Relaxed point defects in BiAlWO6 (P31c)

Each is one defect in a periodic cell, named by the atoms that it adds and removes. Nearby atoms may have rearranged, and its site needn't be the most stable one. Unless it was free, the lattice is the bulk crystal's, which may come from another functional.

N in place of one O atom (Al8Bi8NO47W8, charge -1), loosely relaxed in r2SCAN:
72
Lattice="0 0 10.1228 10.1344 0 0 5.0672 8.7767 0" pbc="T T T"
Bi 5.004 0.005 0.021
Bi 7.614 4.39 0.084
Bi 12.667 4.397 0.097
Bi 5.065 8.769 0.088
O 4.122 1.632 1.346
O 9.482 4.397 1.345
O 9.173 7.16 1.349
O 7.035 0.005 1.361
O 9.233 1.631 1.354
O 6.665 2.779 1.365
O 11.73 2.787 1.363
O 4.406 4.378 1.356
O 6.676 5.999 1.378
O 11.75 6.029 1.37
O 4.138 7.147 1.373
O 6.915 8.772 1.372
Al 5.079 2.913 2.353
Al 10.13 2.935 2.357
Al 7.594 7.319 2.361
Al 12.685 7.335 2.376
W 7.608 1.435 2.547
W 2.536 1.466 2.547
W 10.134 5.87 2.536
W 5.069 5.841 2.552
O 8.603 2.724 3.439
O 6.001 1.662 3.451
O 11.084 1.697 3.477
O 3.522 2.741 3.467
O 5.661 4.355 3.482
O 10.744 4.383 3.463
O 8.545 6.084 3.472
O 13.6 6.058 3.479
O 6.049 7.123 3.474
O 11.113 7.152 3.462
O 8.203 8.755 3.471
O 13.301 8.752 3.528
Bi 7.571 4.443 5.182
Bi 12.655 4.381 5.157
Bi 5.09 8.767 5.17
Bi 10.111 8.758 5.183
O 1.886 0.003 6.445
O 6.92 0.001 6.425
O 4.112 1.621 6.443
O 9.185 1.593 6.439
O 1.608 2.751 6.442
O 6.665 2.777 6.441
O 4.393 4.397 6.413
O 9.493 4.376 6.403
O 6.629 5.962 6.405
O 11.719 5.994 6.423
O 9.229 7.157 6.439
O 14.262 7.162 6.421
Al 7.582 1.457 7.422
Al 10.113 5.837 7.42
Al 5.092 5.867 7.408
Al 2.536 1.455 7.462
W 5.056 2.944 7.611
W 10.124 2.926 7.606
W 12.66 7.306 7.616
W 7.641 7.394 7.724
O 8.188 0.019 8.538
O 6.024 1.64 8.525
O 0.968 1.652 8.544
O 8.521 2.711 8.528
O 3.453 2.756 8.539
O 5.661 4.414 8.55
O 10.742 4.399 8.544
O 3.51 6.027 8.519
O 8.569 5.959 8.507
O 5.969 7.11 8.539
O 11.064 7.08 8.536
N 3.204 0.005 8.679

N in place of one O atom (Al8Bi8NO47W8, charge +1), loosely relaxed in r2SCAN:
72
Lattice="0 0 10.1228 10.1344 0 0 5.0672 8.7767 0" pbc="T T T"
Bi 7.64 4.486 0.025
Bi 9.934 8.736 0
Bi 0.021 0.007 0.111
Bi 2.536 4.394 0.14
O 6.681 2.767 1.336
O 9.449 4.413 1.33
O 9.113 7.164 1.346
O 1.802 0.035 1.441
O 4.098 1.626 1.36
O 9.248 1.65 1.388
O 11.736 2.84 1.411
O 4.4 4.37 1.407
O 6.635 6.036 1.391
O 11.736 6.011 1.402
O 4.136 7.129 1.428
O 12.102 8.751 1.35
W 7.587 1.409 2.382
Al 5.081 2.917 2.357
Al 10.122 2.972 2.384
Al 7.549 7.331 2.404
Al 12.689 7.29 2.427
W 10.094 5.891 2.528
W 2.535 1.485 2.589
W 5.063 5.836 2.586
O 6.028 1.663 3.43
O 11.078 1.746 3.51
O 3.558 2.721 3.515
O 8.558 2.749 3.484
O 5.755 4.329 3.478
O 10.66 4.411 3.474
O 13.599 6.024 3.527
O 8.504 6.062 3.477
O 6.028 7.118 3.538
O 11.08 7.181 3.452
O 8.211 8.762 3.501
O 13.275 8.775 3.519
Bi 5.182 0.154 5.03
Bi 7.671 4.127 4.956
Bi 10.02 0.024 5.073
Bi 12.557 4.313 5.127
O 4.293 4.285 6.326
O 9.132 1.635 6.4
O 6.6 2.692 6.355
O 9.591 4.342 6.35
O 9.362 7.161 6.357
O 14.237 7.157 6.374
O 6.937 8.71 6.416
O 12.027 8.769 6.408
O 4.082 1.517 6.481
O 1.587 2.681 6.457
O 11.812 5.939 6.492
O 6.502 6.071 6.652
Al 4.857 5.707 7.247
W 7.771 7.231 7.306
Al 7.571 1.482 7.417
Al 10.233 5.765 7.436
Al 2.467 1.402 7.476
W 5.011 2.865 7.606
W 10.107 2.913 7.598
W 12.676 7.366 7.627
O 8.633 5.919 8.386
O 8.197 0.075 8.54
O 6.019 1.631 8.522
O 11.026 1.581 8.542
O 8.476 2.77 8.502
O 5.585 4.411 8.453
O 11.092 7.074 8.54
O 3.434 2.669 8.553
O 10.767 4.348 8.567
O 3.66 6.179 8.56
N 8.096 8.672 8.688
O 6.942 7.801 9.017

N in place of one O atom (Al8Bi8NO47W8, charge +3), loosely relaxed in r2SCAN:
72
Lattice="0 0 10.1228 10.1344 0 0 5.0672 8.7767 0" pbc="T T T"
Bi 7.624 4.41 0.106
Bi 12.649 4.409 0.122
Bi 5.078 0.046 0.182
Bi 10.003 0.098 0.198
O 1.809 0.047 1.413
O 6.914 0.023 1.414
O 4.157 1.615 1.411
O 9.168 1.716 1.407
O 6.654 2.793 1.392
O 11.725 2.83 1.381
O 4.408 4.415 1.369
O 9.435 4.427 1.359
O 6.681 6.032 1.382
O 11.728 6.023 1.379
O 9.174 7.231 1.396
O 14.25 7.222 1.389
Al 5.024 2.969 2.376
Al 10.144 3 2.369
Al 12.671 7.304 2.386
Al 7.571 7.357 2.396
W 7.574 1.513 2.52
W 2.495 1.475 2.582
W 5.083 5.857 2.555
W 10.102 5.907 2.56
O 3.123 0.013 3.529
O 8.221 0.019 3.515
O 6.017 1.742 3.517
O 11.034 1.722 3.48
O 3.503 2.765 3.474
O 8.567 2.761 3.522
O 5.706 4.383 3.487
O 10.678 4.409 3.483
O 8.508 6.082 3.483
O 13.62 6.09 3.472
O 6.025 7.162 3.489
O 11.118 7.161 3.478
Bi 9.959 0.007 5.023
Bi 5.211 0.156 5.019
Bi 7.672 4.187 5.04
Bi 12.611 4.392 5.034
O 9.343 7.069 6.214
O 11.695 2.767 6.294
O 4.315 4.258 6.327
O 4.154 1.549 6.418
O 9.155 1.61 6.39
O 6.66 2.702 6.39
O 9.511 4.352 6.397
O 4.139 7.155 6.359
O 12.053 8.771 6.399
O 6.54 5.983 6.47
O 11.806 5.958 6.454
O 7.125 8.741 6.649
Al 4.872 5.699 7.21
W 7.814 7.107 7.17
Al 2.52 1.629 7.258
Al 7.608 1.451 7.433
Al 10.275 5.728 7.432
W 5.089 2.882 7.612
W 10.125 2.876 7.585
W 12.67 7.336 7.616
O 1.037 1.605 8.436
O 5.627 4.446 8.426
O 8.64 5.985 8.415
O 3.496 2.565 8.529
O 8.559 2.693 8.542
O 10.792 4.335 8.533
O 3.643 6.137 8.515
O 11.078 7.07 8.508
O 8.194 0.036 8.561
O 6.084 1.661 8.558
N 7.64 8.055 8.962
O 6.58 7.438 9.111

N in place of one O atom (Al8Bi8NO47W8, atomic moments summing to 0.7 μB), loosely relaxed in r2SCAN:
72
Lattice="0 0 10.1228 10.1344 0 0 5.0672 8.7767 0" pbc="T T T"
Bi 5.012 0.005 0.052
Bi 7.603 4.377 0.093
Bi 12.671 4.397 0.104
Bi 15.167 8.775 0.117
O 4.116 1.635 1.341
O 9.175 7.161 1.35
O 6.923 8.775 1.342
O 7.03 0.002 1.372
O 9.219 1.628 1.389
O 6.657 2.763 1.382
O 11.713 2.79 1.369
O 4.414 4.381 1.364
O 9.468 4.396 1.355
O 6.676 6 1.38
O 11.75 6.018 1.379
O 4.137 7.154 1.393
Al 5.067 2.914 2.36
Al 10.12 2.943 2.379
Al 7.593 7.322 2.359
Al 12.684 7.317 2.392
W 7.594 1.429 2.543
W 2.522 1.472 2.542
W 10.13 5.866 2.537
W 5.077 5.835 2.564
O 5.983 1.649 3.475
O 11.068 1.686 3.474
O 3.513 2.74 3.462
O 8.573 2.744 3.472
O 5.68 4.347 3.491
O 10.73 4.382 3.477
O 8.542 6.084 3.48
O 13.606 6.053 3.489
O 6.049 7.129 3.474
O 11.111 7.151 3.462
O 8.202 8.759 3.459
O 13.275 8.758 3.545
Bi 5.086 0.032 5.124
Bi 10.131 0.001 5.147
Bi 7.61 4.35 5.13
Bi 12.647 4.393 5.149
O 6.919 0.003 6.424
O 4.122 1.615 6.417
O 9.177 1.605 6.428
O 1.595 2.741 6.417
O 6.668 2.766 6.42
O 4.387 4.399 6.399
O 9.488 4.379 6.415
O 6.625 5.981 6.395
O 11.72 5.993 6.434
O 14.264 7.171 6.436
O 6.946 8.75 6.42
O 9.237 7.203 6.51
Al 2.534 1.447 7.404
Al 7.583 1.462 7.426
Al 10.136 5.819 7.45
Al 5.048 5.851 7.404
W 5.049 2.947 7.6
W 10.137 2.905 7.607
W 7.587 7.252 7.59
W 12.653 7.317 7.618
O 8.175 0.025 8.546
O 0.982 1.61 8.524
O 6.021 1.654 8.52
O 8.535 2.701 8.535
O 3.449 2.752 8.506
O 5.666 4.426 8.525
O 10.752 4.381 8.547
O 8.555 5.938 8.501
O 3.514 6.04 8.529
O 11.059 7.076 8.549
N 3.192 0.01 8.625
O 6.014 7.109 8.556

N in place of one O atom (Al8Bi8NO47W8, charge +2, atomic moments summing to 0.7 μB), loosely relaxed in r2SCAN:
72
Lattice="0 0 10.1228 10.1344 0 0 5.0672 8.7767 0" pbc="T T T"
Bi 5.179 0.134 0.033
N 1.765 1.208 0.967
O 1.622 2.562 1.216
O 4.497 4.42 1.347
O 11.727 6.103 1.343
O 6.936 0.018 1.413
O 9.188 1.643 1.396
O 6.675 2.734 1.369
O 9.563 4.338 1.373
O 6.658 6.232 1.408
O 14.216 7.217 1.427
O 4.213 1.637 1.517
O 9.13 7.124 1.538
W 5.058 5.883 2.332
Al 5.162 3.011 2.429
W 10.216 5.828 2.366
Al 10.099 2.903 2.455
Al 12.649 7.343 2.474
W 7.595 1.479 2.59
W 2.697 1.469 2.732
Al 7.661 7.039 2.716
O 0.996 1.615 3.426
O 10.921 4.299 3.402
O 6.03 1.736 3.549
O 8.598 2.765 3.521
O 3.535 2.914 3.531
O 5.751 4.456 3.464
O 13.616 6.058 3.496
O 8.202 8.653 3.458
O 13.258 8.768 3.544
O 8.613 5.855 3.631
O 11.122 7.035 3.568
O 6.045 7.124 3.598
Bi 12.645 4.569 4.875
Bi 7.534 4.443 5.003
Bi 5.129 8.566 5.081
Bi 10.209 8.631 5.19
O 9.097 1.63 6.448
O 1.561 2.694 6.377
O 4.453 4.37 6.43
O 9.492 4.423 6.418
O 11.691 6.095 6.424
O 6.951 8.726 6.427
O 6.928 0.002 6.495
O 4.091 1.539 6.495
O 6.602 2.664 6.476
O 6.667 6.021 6.455
O 4.145 7.106 6.484
O 9.248 7.171 6.527
W 10.119 2.896 7.348
Al 2.473 1.423 7.484
W 5.035 2.911 7.46
Al 5.109 5.804 7.493
Al 10.126 5.837 7.513
W 12.633 7.287 7.547
Al 7.555 1.482 7.559
W 7.585 7.301 7.658
O 11.002 1.618 8.494
O 3.38 2.758 8.516
O 10.817 4.384 8.495
O 3.497 5.964 8.54
O 3.097 0.012 8.6
O 8.212 0.026 8.571
O 5.982 1.63 8.636
O 8.508 2.772 8.561
O 5.692 4.345 8.579
O 8.569 5.985 8.567
O 5.985 7.091 8.58
O 11.129 7.08 8.627
Bi 12.636 4.391 9.783
Bi 9.964 0.136 9.994
Bi 7.601 4.226 9.991
